Relaxed structures: amorphous SiO2/HfO2 with an oxide layer of 75% Cs and 25% Na

Each slab has the added oxide between SiO2 below and HfO2 above. Learned potentials melted, quenched and relaxed it. DFT then relaxed only its middle, for up to 12 steps.

A slab (Cs6Hf24Na2O100Si24), relaxed in r2SCAN:
156
Lattice="10.5 0 0 0 10.5 0 0 0 30" pbc="T T F"
O 2.317 4.683 5.254
O 4.77 3.497 5.447
O 10.159 4.002 5.416
O 4.715 6.122 5.524
O 7.372 3.883 5.806
Si 3.841 4.795 5.846
O 1.594 2.268 6.027
Si 1.159 3.825 6.042
O 6.919 7.622 6.058
O 6.469 1.469 6.279
Si 6.066 3.047 6.33
O 2.811 0.039 6.4
Si 8.874 3.632 6.368
O 8.157 9.908 6.401
Si 5.41 7.195 6.534
O 4.389 8.449 6.602
O 8.982 2.022 6.661
O 9.612 7.793 6.814
Si 8.081 8.376 6.942
Si 7.846 0.887 6.957
Si 2.26 1.358 7.176
Si 3.17 9.232 7.293
O 3.602 4.779 7.445
O 1.856 8.238 7.46
O 1.033 4.197 7.629
O 8.996 4.578 7.69
O 5.712 3.369 7.902
Si 0.318 7.854 7.935
O 3.384 2.216 7.988
O 5.585 6.609 8.049
O 1.217 0.791 8.279
Si 4.162 3.597 8.387
O 7.768 0.681 8.542
Si 10.361 4.846 8.543
O 7.567 8.204 8.501
O 0.245 6.421 8.709
O 3.718 9.927 8.669
O 10.392 9.069 8.912
Si 6.537 7.175 9.223
O 5.398 1.638 9.309
Si 0.693 10.309 9.567
Si 4.6 0.278 9.794
Si 6.891 1.171 9.798
Na 1.735 2.692 9.892
O 10.137 3.926 9.914
O 3.768 3.968 9.904
O 7.446 6.034 9.921
O 5.45 7.655 10.327
O 10.448 1.018 10.386
O 7.839 2.291 10.511
O 6.101 10.335 10.493
O 3.465 0.902 10.732
O 1.467 9.581 10.797
Si 9.035 3.301 11.039
O 6.044 4.213 11.197
Si 4.456 4.223 11.388
Si 7.154 5.388 11.384
O 8.473 4.602 11.818
O 4.075 5.769 11.785
Si 5.066 7.108 11.827
Si 0.249 1.258 12.005
O 1.718 1.899 12.232
O 9.766 2.513 12.249
O 10.169 7.89 12.152
Si 3.301 1.491 12.258
O 4.01 2.96 12.278
Si 0.742 8.991 12.251
O 6.517 6.516 12.363
O 4.478 8.332 12.608
O 0.015 10.429 12.833
O 3.748 0.303 13.186
O 2.018 8.791 13.241
Si 3.535 9.228 13.681
Cs 7.356 9.632 13.944
Cs 2.066 5.649 14.086
O 3.981 8.865 15.124
O 4.018 4.117 15.161
Cs 8.551 3.263 15.443
O 4.11 1.099 15.793
Cs 9.534 8.004 16.254
O 6.6 1.169 16.436
Hf 4.888 2.901 16.43
Na 4.848 6.341 16.451
O 6.33 8.588 16.647
O 6.443 4.224 16.704
Hf 4.973 10.072 16.761
Cs 1.482 1.119 16.945
Cs 1.483 4.534 17.343
O 3.618 3.055 17.912
O 3.386 9.534 18.008
O 8.649 2.842 18.146
O 0.371 6.747 18.105
O 3.161 6.665 18.149
O 0.496 9.507 18.093
O 8.264 6.394 18.31
O 8.341 9.841 18.264
Hf 7.36 1.203 18.393
O 5.826 6.376 18.367
Hf 6.95 4.665 18.672
Hf 1.726 8.072 18.704
Hf 6.984 8.093 18.666
O 5.74 10.404 18.668
O 6.017 2.626 18.87
O 0.232 1.209 19.697
Hf 4.226 3.073 19.85
O 0.211 4.558 19.75
Hf 9.723 6.349 19.79
Hf 4.317 6.381 19.79
Hf 9.788 9.876 19.774
Hf 9.691 2.876 19.935
Hf 4.228 9.833 19.881
O 5.506 8.191 20.011
O 5.508 4.699 20.087
O 0.361 8.115 20.246
O 3.428 1.174 20.258
O 8.203 1.151 20.295
O 8.242 4.611 20.301
O 3.043 4.679 20.291
O 3.004 8.188 20.335
O 8.295 8.157 20.266
O 4.203 2.905 21.97
O 9.454 2.902 21.973
O 4.198 6.413 21.968
O 9.45 6.402 21.972
O 4.205 9.904 21.965
O 9.456 9.897 21.973
O 1.677 2.905 22.161
O 6.93 2.904 22.167
O 1.674 6.406 22.161
O 6.925 6.404 22.164
O 1.679 9.905 22.16
O 6.93 9.903 22.166
Hf 2.794 8.155 22.45
Hf 2.795 1.155 22.451
Hf 8.045 1.153 22.459
Hf 2.792 4.657 22.452
Hf 8.042 4.655 22.458
Hf 8.043 8.153 22.457
Hf 0.21 2.902 23.554
Hf 5.458 2.903 23.554
Hf 0.208 6.404 23.554
Hf 5.455 6.405 23.552
Hf 0.213 9.901 23.553
Hf 5.458 9.902 23.551
O 4.166 1.156 23.922
O 9.419 1.155 23.928
O 4.163 4.659 23.923
O 9.416 4.655 23.927
O 4.165 8.16 23.923
O 9.416 8.153 23.93
O 1.359 1.152 23.974
O 6.606 1.153 23.98
O 1.357 4.654 23.977
O 6.603 4.654 23.98
O 1.358 8.154 23.977
O 6.606 8.152 23.979

A slab (Cs6Hf24Na2O100Si24), relaxed in r2SCAN:
156
Lattice="10.5 0 0 0 10.5 0 0 0 30" pbc="T T F"
O 1.498 8.148 5.208
O 4.139 8.991 5.337
O 9.318 9.075 5.309
O 3.448 6.298 5.627
O 6.758 9.815 5.577
Si 2.994 7.885 5.811
Si 0.307 8.926 5.999
O 0.81 10.486 6.102
Si 8.231 9.89 6.236
Si 5.265 9.789 6.263
O 5.073 0.924 6.438
O 8.931 0.849 6.627
O 4.364 3.748 6.668
O 0.397 2.699 6.88
Si 3.603 5.219 6.888
Si 0.012 1.104 6.99
Si 4.455 2.186 7.275
O 2.082 4.79 7.319
O 2.825 8.132 7.418
O 10.45 8.149 7.417
O 2.952 1.601 7.473
O 5.263 8.869 7.641
O 8.076 9.159 7.669
Si 1.056 3.74 7.988
O 4.382 6.175 7.996
O 8.307 6.559 8.088
Si 9.045 8.014 8.246
Si 4.171 7.804 8.277
O 0.596 0.721 8.488
O 5.297 2.321 8.674
Si 2.056 1.378 8.806
O 6.665 4.502 8.789
O 10.365 4.466 8.795
O 1.802 2.941 9.195
Si 7.55 5.743 9.314
Si 6.327 3.129 9.585
O 7.537 2.071 9.779
O 3.973 8.097 9.841
O 9.431 8.241 9.807
O 2.77 0.624 10.012
O 6.668 6.762 10.198
Si 9.922 4.235 10.321
O 8.564 5.091 10.399
O 9.836 2.683 10.704
O 9.235 0.194 10.75
Si 8.599 1.668 10.93
Na 0.794 7.123 10.916
O 5.79 3.624 11.03
Si 8.927 9.165 11.071
O 7.343 9 11.306
O 0.412 4.907 11.405
Si 3.773 8.133 11.493
Si 3.173 0.713 11.59
Si 6.714 7.525 11.636
O 4.487 1.628 11.789
O 2.577 7.303 12.047
O 3.567 9.705 11.984
O 5.215 7.681 12.16
O 9.748 8.492 12.308
O 7.932 1.832 12.383
Si 5.149 2.994 12.402
O 1.957 1.349 12.45
O 7.737 6.863 12.724
Si 0.041 4.697 13.002
O 9.137 3.959 13.258
O 10.321 6.228 13.511
Si 9.128 7.407 13.454
O 1.226 3.758 13.615
O 10.182 1.62 13.715
Si 8.723 2.419 13.733
Si 1.256 2.072 13.781
Cs 1.665 9.087 14.373
O 8.991 8.039 14.868
O 7.886 2.286 15.025
O 1.974 1.601 15.094
Cs 3.545 4.828 15.532
Cs 8.224 10.43 16.429
Cs 4.757 1.421 16.542
Cs 6.653 6.655 16.606
Cs 0.021 6.222 16.758
Na 0.94 1.992 17.112
O 1.788 4.041 17.413
O 5.529 4.092 17.386
O 5.621 9.253 17.358
O 0.065 2.703 19.101
O 3.779 2.752 19.097
O 3.611 8.026 19.148
O 7.518 7.958 19.053
O 3.679 0.024 19.201
O 7.331 2.743 19.198
O 3.751 5.274 19.237
O 7.379 5.267 19.192
O 0.282 7.997 19.171
O 0.272 10.484 19.166
O 0.161 5.219 19.318
Hf 5.438 9.26 19.323
O 7.337 10.45 19.301
Hf 2.051 4.005 19.379
Hf 5.514 3.977 19.39
Hf 8.986 3.906 19.704
Hf 2 9.194 19.673
Hf 9.05 9.171 19.7
Hf 0.249 1.388 20.701
Hf 3.769 1.411 20.706
Hf 7.216 1.368 20.744
Hf 3.773 6.637 20.706
Hf 7.268 6.621 20.702
O 5.553 7.761 20.747
O 1.975 2.497 20.841
Hf 0.288 6.595 20.773
O 5.5 2.521 20.919
O 5.478 0.012 21.144
O 9.005 2.497 21.124
O 5.546 5.278 21.146
O 2.001 7.784 21.085
O 9.035 7.758 21.094
O 2.009 5.272 21.163
O 1.981 10.496 21.213
O 9.062 10.486 21.227
O 8.987 5.243 21.25
O 0.264 1.16 22.871
O 3.749 1.153 22.865
O 7.269 1.155 22.87
O 0.265 6.409 22.866
O 3.765 6.405 22.869
O 7.247 6.408 22.87
O 0.259 3.886 23.068
O 3.758 3.876 23.052
O 7.253 3.882 23.058
O 0.264 9.132 23.058
O 3.762 9.128 23.06
O 7.265 9.132 23.068
Hf 2.012 4.999 23.349
Hf 5.512 10.243 23.349
Hf 5.504 5.002 23.353
Hf 9.006 4.997 23.351
Hf 2.013 10.25 23.351
Hf 9.015 10.251 23.357
Hf 3.756 2.413 24.447
Hf 7.256 2.416 24.449
Hf 0.264 7.666 24.448
Hf 0.26 2.413 24.454
Hf 3.761 7.662 24.453
Hf 7.26 7.661 24.455
O 2.008 1.121 24.826
O 5.506 1.121 24.813
O 9.014 1.123 24.828
O 2.013 6.372 24.82
O 5.506 6.37 24.831
O 9.009 6.372 24.817
O 2.013 3.564 24.877
O 5.503 3.562 24.877
O 9.002 3.563 24.876
O 2.011 8.814 24.879
O 5.51 8.812 24.88
O 9.016 8.812 24.88

A slab (Cs6Hf24Na2O100Si24), relaxed in r2SCAN:
156
Lattice="10.5 0 0 0 10.5 0 0 0 30" pbc="T T F"
O 9.98 6.447 5.199
O 8.835 9.25 5.22
O 1.002 4.284 5.545
O 8.344 1.584 5.627
Si 9.176 7.733 5.838
O 8.813 4.104 5.941
O 4.013 0.08 6.001
O 3.7 4.014 5.963
Si 10.143 5.045 6.04
O 7.734 7.048 6.03
O 5.351 8.254 5.994
Si 8.335 0.041 6.149
O 2.123 1.965 6.066
O 6.27 3.27 6.211
Si 2.203 3.553 6.371
O 1.362 9.98 6.425
Si 7.845 2.907 6.462
O 6.756 10.362 6.488
O 5.545 5.747 6.581
Si 5.262 9.753 6.617
Si 2.582 0.539 6.653
Si 6.294 7.138 6.711
Si 5.084 4.227 6.779
O 10.095 8.07 7.135
O 9.394 0.018 7.404
Si 0.196 9.522 7.49
O 10.331 5.324 7.642
O 1.98 3.914 7.959
O 7.871 2.614 8.077
O 4.989 9.603 8.204
O 2.798 0.661 8.253
O 4.756 4.007 8.349
O 6.611 7.559 8.258
Si 0.583 4.335 8.689
O 10.26 2.956 8.861
O 0.914 9.46 8.939
Na 4.743 1.624 9.087
Si 5.939 8.685 9.204
Si 8.794 2.54 9.423
Si 1.975 0.075 9.562
Si 4.007 4.487 9.709
O 3.245 5.965 9.661
O 7.126 9.5 9.89
O 8.776 1.041 10.026
O 0.716 4.986 10.158
O 1.6 1.464 10.273
O 3.343 3.194 10.34
O 5.095 7.904 10.317
O 6.209 1.428 10.596
O 8.317 3.592 10.556
O 2.893 9.77 10.631
Si 7.401 0.42 10.696
O 5.177 5.163 10.7
Si 4.32 6.578 10.785
Si 2.445 2.188 11.557
Si 0.773 4.758 11.779
Na 5.705 3.31 11.883
Cs 8.448 7.409 12.126
O 1.552 3.402 12.18
Si 8.373 3.832 12.205
O 7.761 10.427 12.225
O 3.796 6.876 12.251
Si 2.682 9.899 12.276
O 3.898 2.136 12.408
O 9.812 4.582 12.427
O 1.898 0.791 12.543
O 1.344 6.085 12.469
O 7.226 4.732 12.761
O 1.903 8.599 12.801
O 8.43 2.356 12.928
O 4.155 10.061 12.993
Si 2.446 7.073 13.182
Si 7.669 0.994 13.483
Si 4.477 1.091 13.522
O 6.064 1.402 13.625
O 2.723 6.903 14.7
Cs 0.367 2.07 14.774
O 8.257 0.508 14.853
O 3.808 1.321 14.959
Cs 4.993 8.18 15.982
Cs 6.817 2.76 16.414
Hf 3.312 1.377 16.887
O 2.297 3.116 16.864
Cs 1.398 7.481 17.145
O 1.896 0.153 17.281
O 4.92 0.314 17.472
Cs 8.594 10.042 17.821
O 10.213 4.675 18.175
Hf 1.437 3.808 18.497
O 0.398 2.047 18.915
O 6.857 4.245 19.01
O 3.948 6.994 18.953
O 9.739 7.103 18.984
O 3.363 1.751 19.093
O 3.475 4.37 19.146
O 6.918 6.757 19.134
O 6.718 1.446 19.229
Hf 1.627 0.362 19.336
Hf 8.634 5.47 19.324
Hf 5.029 0.358 19.488
Hf 5.193 5.443 19.542
O 0.396 9.446 19.559
O 3.18 9.72 19.877
O 5.546 9.144 20.329
Hf 6.987 2.766 20.649
O 1.486 3.801 20.592
O 8.828 3.894 20.588
Hf 3.512 7.909 20.628
Hf 10.227 7.966 20.676
Hf 10.298 2.539 20.84
Hf 3.448 2.995 20.777
Hf 7.026 7.937 20.81
O 8.539 9.097 20.759
O 5.222 3.981 20.991
O 1.675 7.154 21.077
O 1.571 1.286 21.218
O 5 1.478 21.215
O 8.635 6.481 21.22
O 5.136 6.645 21.24
O 8.621 1.481 21.255
O 3.374 2.586 22.875
O 6.879 2.59 22.877
O 10.376 2.587 22.871
O 3.389 7.84 22.882
O 6.885 7.841 22.887
O 10.38 7.836 22.884
O 3.38 0.064 23.072
O 6.881 0.067 23.078
O 10.381 0.062 23.066
O 3.38 5.316 23.069
O 6.88 5.317 23.077
O 10.381 5.316 23.07
Hf 1.63 1.181 23.356
Hf 5.13 1.182 23.363
Hf 8.632 1.182 23.359
Hf 1.631 6.432 23.364
Hf 5.132 6.433 23.369
Hf 8.632 6.435 23.369
Hf 3.377 3.846 24.456
Hf 6.879 3.847 24.461
Hf 10.378 3.845 24.454
Hf 3.382 9.098 24.463
Hf 6.882 9.099 24.468
Hf 10.383 9.1 24.462
O 1.627 2.556 24.825
O 5.128 2.556 24.83
O 8.63 2.558 24.828
O 1.634 7.807 24.833
O 5.133 7.809 24.838
O 8.633 7.808 24.841
O 1.629 4.996 24.885
O 5.126 4.996 24.892
O 8.631 4.997 24.889
O 1.629 10.249 24.887
O 5.129 10.249 24.892
O 8.636 10.25 24.889

A slab (Cs6Hf24Na2O100Si24), relaxed in r2SCAN:
156
Lattice="10.5 0 0 0 10.5 0 0 0 30" pbc="T T F"
O 6.786 10.088 5.262
O 1.712 0.873 5.39
O 9.535 0.22 5.467
O 4.285 0.281 5.455
O 4.627 8.132 5.521
O 7.779 2.079 5.821
O 3.583 2.873 5.814
O 4.343 5.45 5.769
O 2.183 6.984 5.837
Si 5.308 9.598 5.872
Si 8.001 0.454 6
Si 3.167 1.306 6.023
O 9.868 6.897 6.146
Si 0.483 0.132 6.202
Si 3.774 6.914 6.233
O 8.024 4.979 6.413
O 0.832 9.074 6.475
Si 4.42 4.039 6.596
Si 0.841 7.464 6.624
Si 7.532 3.424 6.745
O 5.934 3.531 6.803
Si 8.569 6.41 7.035
O 7.524 7.674 7.277
O 5.565 9.463 7.469
O 7.997 10.326 7.529
O 0.487 0.898 7.649
O 3.092 1.121 7.628
O 3.866 6.94 7.877
Si 7.041 9.083 8.031
O 8.294 2.97 8.096
O 3.903 4.361 8.111
O 1.005 6.893 8.148
O 9.058 6.115 8.546
Si 1.804 0.98 8.593
Si 3.947 5.738 8.984
Si 10.28 6.995 9.286
O 9.767 8.624 9.291
Si 8.421 2.065 9.444
O 1.424 10.155 9.486
O 9.379 0.762 9.627
O 6.828 9.15 9.593
O 2.151 2.081 9.741
O 5.449 5.958 9.678
O 6.922 1.606 9.916
Si 10.335 9.983 9.954
O 2.876 5.593 10.204
O 9.059 3.169 10.418
O 0.24 6.648 10.726
O 4.5 1.33 11.039
Si 6.154 6.417 11.062
Si 6.558 8.787 11.115
Si 2.988 1.994 11.152
Si 6.11 1.3 11.28
O 7.517 7.412 11.261
O 5.265 7.805 11.484
O 0.736 4.158 11.556
Si 2.243 4.866 11.603
O 10.466 9.974 11.591
O 3.183 3.485 11.711
Cs 2.539 8.366 11.699
Si 9.882 3.355 11.772
O 6.476 10.25 11.839
O 6.419 5.083 11.896
O 2.133 1.02 12.146
O 6.594 2.426 12.359
O 10.191 1.937 12.497
Si 0.607 0.585 12.655
O 8.757 4.071 12.748
Si 7.118 3.92 12.803
O 2.37 5.761 12.893
Cs 9.826 7.034 13.284
O 0.64 0.013 14.116
O 6.644 4.207 14.284
Cs 0.136 2.996 15.336
Cs 4.243 2.219 15.761
Cs 2.93 5.937 15.824
Si 7.08 4.518 15.859
O 8.219 5.715 15.893
Na 0.263 9.886 16.202
O 7.844 3.12 16.299
O 5.7 4.835 16.582
O 6.095 0.775 17.07
Cs 5.765 8.216 17.239
O 0.228 4.943 17.349
O 0.034 7.906 17.264
Hf 7.836 1.494 17.495
Hf 9.336 6.324 17.511
O 9.874 1.004 17.577
O 7.625 6.428 18.591
Na 5.529 4.229 18.694
O 4.237 2.27 18.794
O 1.867 9.926 18.878
O 7.488 10.334 18.905
O 7.079 2.535 18.981
O 2.246 6.316 18.971
O 1.511 2.731 19.076
Hf 0.901 8.014 19.172
Hf 0.472 0.926 19.3
Hf 0.707 4.655 19.314
Hf 5.584 0.883 19.383
O 4.604 9.65 19.388
O 10.136 6.488 19.493
O 9.489 3.888 19.755
O 10.095 9.367 19.913
O 5.135 6.771 20.032
Hf 7.02 6.454 20.416
Hf 3.16 2.719 20.478
O 4.226 4.37 20.54
O 9.47 1.275 20.565
Hf 3.107 9.959 20.624
Hf 8.342 9.97 20.638
Hf 8.141 2.873 20.677
Hf 3.359 6.129 20.659
O 1.751 1.015 21.045
O 4.303 1.109 21.02
O 2.142 8.096 20.972
O 6.96 1.069 21.126
O 1.762 4.634 21.088
O 7.039 4.563 21.114
O 7.266 8.28 21.119
O 3.023 2.865 22.767
O 8.274 2.861 22.764
O 3.024 6.364 22.766
O 8.273 6.36 22.764
O 3.023 9.862 22.767
O 8.273 9.86 22.765
O 0.495 2.861 22.963
O 5.746 2.86 22.961
O 0.495 6.363 22.961
O 5.744 6.36 22.96
O 0.495 9.863 22.962
O 5.744 9.861 22.96
Hf 6.857 1.111 23.246
Hf 6.859 4.611 23.247
Hf 1.609 8.113 23.249
Hf 6.857 8.111 23.247
Hf 1.607 1.112 23.25
Hf 1.608 4.614 23.25
Hf 9.52 6.36 24.35
Hf 4.272 2.861 24.352
Hf 9.521 2.86 24.35
Hf 4.271 6.36 24.35
Hf 4.272 9.86 24.351
Hf 9.522 9.86 24.351
O 2.974 1.114 24.725
O 8.223 1.113 24.722
O 2.974 4.617 24.726
O 8.224 4.612 24.723
O 2.975 8.114 24.725
O 8.224 8.111 24.722
O 0.166 1.11 24.774
O 5.416 1.111 24.773
O 0.165 4.611 24.772
O 5.416 4.61 24.772
O 0.166 8.111 24.774
O 5.417 8.11 24.77

A slab (Cs6Hf24Na2O100Si24), relaxed in r2SCAN:
156
Lattice="10.5 0 0 0 10.5 0 0 0 30" pbc="T T F"
O 10.209 9.089 5.369
O 5.078 9.391 5.434
O 7.659 10.104 5.36
O 9.969 1.146 5.457
O 5.818 1.536 5.474
O 4.571 6.675 5.55
O 2.568 8.235 5.569
O 1.618 2.688 5.72
Si 6.171 0 5.935
O 4.926 4.071 5.921
Si 9.177 10.267 5.89
O 2.42 5.132 5.961
Si 4.148 8.184 6.024
O 7.561 3.459 6.109
Si 1.2 8.951 6.083
O 1.77 10.483 6.095
Si 0.911 1.338 6.226
Si 6.017 2.934 6.313
Si 4.015 5.354 6.338
Si 1.333 4.062 6.554
O 10.188 4.301 6.561
Si 8.727 3.839 7.198
O 0.701 8.116 7.388
O 9.097 10.41 7.53
O 6.209 0.022 7.565
O 4.386 8.223 7.646
O 0.667 1.459 7.825
O 5.759 2.565 7.884
O 4.184 5.686 7.947
O 1.819 3.884 8.076
O 8.077 5.046 8.059
O 8.884 2.545 8.171
Si 9.695 1.157 8.416
Si 5.887 1.155 8.675
Si 4.749 7.035 8.707
O 6.361 6.863 8.917
Si 0.97 7.788 8.922
O 1.359 6.226 9.148
O 2.233 8.786 9.23
Si 7.337 5.631 9.438
O 4.516 0.842 9.486
Si 1.62 4.656 9.463
O 7.052 1.173 9.798
O 9.847 0.738 9.946
O 10.333 8.259 9.944
O 6.306 4.506 10.095
O 4.156 7.402 10.198
O 0.409 4.002 10.333
O 2.982 4.358 10.289
O 8.321 6.073 10.645
Si 2.964 8.444 10.612
Si 4.225 0.666 11.063
Si 6.994 1.216 11.418
O 3.494 9.767 11.364
Si 9.842 0.63 11.548
Si 0.259 8.213 11.54
O 3.383 1.939 11.583
O 1.869 7.836 11.616
Si 3.211 3.572 11.681
Si 6.206 4.18 11.69
O 5.637 0.431 11.88
Si 0.272 3.624 11.924
O 8.284 0.491 12.045
O 6.858 2.713 11.957
O 10.457 2.018 12.131
O 0.077 9.777 12.061
O 4.635 4.137 12.233
O 9.985 7.02 12.184
Si 8.663 5.924 12.384
O 1.822 3.801 12.53
O 9.608 4.511 12.579
O 7.037 5.217 12.55
Cs 5.392 7.731 13.393
O 8.357 6.654 13.883
O 1.141 7.684 14.676
Cs 2.228 10.316 15.135
Hf 9.871 7.309 15.176
Cs 2.49 3.746 15.657
Cs 6.964 4.505 15.835
Cs 6.384 10.334 15.9
Na 2.809 7.086 16.048
O 9.966 5.796 16.388
O 9.31 8.806 16.355
O 4.47 1.717 16.524
O 4.428 5.558 16.602
O 4.077 8.853 16.602
Cs 9.943 1.628 17.211
O 0.848 4.078 18.004
O 8.476 3.861 18.233
O 7.867 10.403 18.218
O 2.643 0.213 18.321
O 8.027 6.941 18.307
O 2.714 7.04 18.349
Hf 4.192 1.631 18.385
Hf 9.853 5.372 18.358
Hf 9.099 8.753 18.367
Hf 4.218 5.595 18.471
Hf 3.829 8.875 18.484
O 3.459 3.59 18.556
O 0.043 7.311 18.827
O 5.182 7.442 19.131
O 5.143 10.307 19.11
O 10.492 9.902 19.198
O 6.017 2.177 19.263
O 5.953 4.997 19.431
O 0.527 2.019 19.839
Hf 1.661 3.62 19.811
Hf 7.457 3.568 19.848
Hf 6.955 0.266 19.892
Hf 6.929 6.882 19.936
Hf 1.501 0.314 20.026
Hf 1.583 6.951 20.046
O 0.447 5.234 20.189
O 7.848 8.798 20.329
Na 4.697 3.502 20.424
O 3.016 5.384 20.445
O 2.596 8.831 20.403
O 8.18 1.788 20.526
O 3.05 1.865 20.48
O 8.226 5.362 20.531
O 1.635 0.091 22.136
O 6.885 0.09 22.138
O 1.632 3.587 22.133
O 6.882 3.589 22.137
O 1.637 7.09 22.136
O 6.886 7.087 22.136
O 4.163 0.089 22.334
O 9.412 0.088 22.34
O 4.16 3.589 22.335
O 9.411 3.587 22.333
O 4.164 7.087 22.334
O 9.413 7.088 22.331
Hf 3.05 1.837 22.619
Hf 8.3 1.838 22.623
Hf 3.05 5.338 22.62
Hf 8.299 5.338 22.62
Hf 3.052 8.838 22.62
Hf 8.301 8.838 22.622
Hf 0.389 0.087 23.724
Hf 5.637 0.088 23.723
Hf 0.387 3.587 23.721
Hf 5.635 3.588 23.724
Hf 0.386 7.087 23.721
Hf 5.638 7.086 23.723
O 1.685 1.839 24.093
O 4.492 1.838 24.146
O 6.933 1.839 24.095
O 9.743 1.84 24.148
O 1.682 5.337 24.091
O 4.491 5.338 24.149
O 6.933 5.337 24.093
O 9.741 5.338 24.144
O 1.684 8.839 24.092
O 4.493 8.839 24.145
O 6.934 8.836 24.094
O 9.743 8.835 24.148

A slab (Cs6Hf24Na2O100Si24), relaxed in r2SCAN:
156
Lattice="10.5 0 0 0 10.5 0 0 0 30" pbc="T T F"
O 7.376 3.233 5.001
O 6.539 0.26 5.409
Si 7.037 1.801 5.786
O 9.09 5.178 5.901
Si 7.638 4.477 6.042
O 6.461 5.6 5.955
O 8.537 1.467 6.314
O 4.227 7.091 6.415
O 10.352 9.984 6.37
O 5.668 2.308 6.526
O 6.605 8.215 6.473
O 0.634 2.072 6.594
O 10.481 7.232 6.629
Si 6.073 9.755 6.625
Si 5.798 6.813 6.784
O 4.453 9.65 6.762
Si 9.944 0.983 6.9
O 2.06 8.692 6.896
O 3.15 3.108 6.991
O 0.946 4.693 7.003
Si 10.15 5.696 7.026
Si 0.469 8.68 7.146
Si 3.575 8.362 7.232
Si 1.544 3.213 7.332
O 7.687 3.846 7.54
Si 4.573 2.698 7.652
O 6.627 10.364 8.041
O 5.784 6.479 8.391
O 9.738 0.863 8.501
O 9.519 5.755 8.52
O 4.537 1.378 8.608
O 5.279 3.87 8.566
O 0.088 8.867 8.728
O 3.736 7.984 8.821
O 1.504 2.949 8.92
Si 6.876 3.673 8.924
Si 5.978 0.838 9.173
O 7.016 2.102 9.361
Si 10.484 10.304 9.512
Si 4.938 7.193 9.593
O 1.407 0.496 9.88
Si 9.448 6.334 10.019
O 8.365 7.583 10.065
Si 1.809 2.044 10.236
O 7.001 4.614 10.207
O 5.681 0.219 10.592
O 4.64 5.945 10.586
O 5.665 8.229 10.588
O 0.131 7.269 10.733
O 3.326 2.244 10.803
O 9.682 9.868 10.894
Si 9.38 8.294 11.173
Si 5.856 5.117 11.276
O 9.12 5.355 11.288
O 0.856 2.501 11.489
Si 5.252 9.475 11.535
O 3.677 9.389 11.94
O 5.112 3.891 12.003
Si 4.069 2.669 12.204
O 6.737 5.975 12.335
Si 8.366 6.101 12.624
O 8.825 7.734 12.609
Na 9.323 3.373 12.7
O 4.947 1.548 12.911
O 6.079 9.685 12.913
O 1.99 0.63 12.979
Si 1.45 2.156 13.014
O 2.809 3.112 13.173
Si 2.852 9.761 13.332
O 8.818 5.31 13.891
O 1.857 8.708 13.943
Si 5.475 0.355 13.957
O 0.327 2.404 14.083
Cs 1.195 5.949 14.28
O 4.014 10.207 14.432
Na 0.347 10.439 14.914
O 6.456 0.847 15.059
Cs 5.498 4.429 15.276
Cs 8.606 2.535 16.299
Cs 8.145 8.05 16.325
Cs 2.349 2.467 16.428
Cs 3.199 8.134 16.677
O 0.018 0.172 17.02
O 3.405 5.288 17.021
O 6.941 5.67 17.164
Hf 0.003 0.056 18.929
O 1.986 1.284 18.905
O 8.533 1.294 18.877
Hf 3.291 5.17 18.914
O 1.553 6.509 18.928
O 8.976 6.547 18.925
O 5.223 1.34 18.976
O 1.597 3.952 18.951
O 8.869 3.991 18.954
O 5.253 4.284 19.044
Hf 7.196 5.25 18.974
O 1.852 9.298 18.997
O 5.249 9.298 18.991
O 8.657 9.302 18.972
Hf 6.963 0.142 19.441
Hf 3.541 0.143 19.506
Hf 0.001 5.322 19.497
O 3.737 6.849 20.047
O 6.84 6.842 20.22
Hf 1.721 7.917 20.445
O 10.494 1.513 20.479
Hf 1.751 2.609 20.504
Hf 8.734 2.615 20.484
Hf 5.252 2.823 20.497
Hf 8.796 7.934 20.451
Hf 5.265 8.005 20.548
O 0.006 9.225 20.842
O 3.532 1.499 20.924
O 6.961 1.505 20.866
O 3.439 4.016 20.896
O 7.042 4.009 20.924
O 0.008 6.73 20.93
O 0.002 3.981 21.024
O 3.487 9.243 21.017
O 7.025 9.288 20.996
O 1.754 2.858 22.632
O 5.248 2.859 22.631
O 8.751 2.864 22.626
O 1.748 8.11 22.629
O 5.257 8.111 22.627
O 8.747 8.112 22.629
O 1.75 0.134 22.829
O 5.253 0.135 22.822
O 8.751 0.14 22.813
O 1.753 5.384 22.824
O 5.251 5.386 22.82
O 8.75 5.387 22.822
Hf 0.001 4.273 23.112
Hf 3.502 4.269 23.116
Hf 7 4.271 23.112
Hf 3.5 9.522 23.112
Hf 7.003 9.519 23.111
Hf 10.498 9.522 23.113
Hf 1.751 1.607 24.216
Hf 5.253 1.604 24.214
Hf 8.751 1.606 24.208
Hf 1.751 6.856 24.212
Hf 5.252 6.856 24.212
Hf 8.75 6.856 24.213
O 3.503 0.457 24.64
O 7.005 0.455 24.637
O 10.496 0.458 24.639
O -0.001 2.899 24.583
O 3.5 2.897 24.59
O 6.999 2.897 24.582
O 0.001 5.708 24.638
O 3.503 5.708 24.64
O 6.999 5.705 24.639
O 3.501 8.149 24.581
O 7 8.148 24.587
O 10.496 8.149 24.584
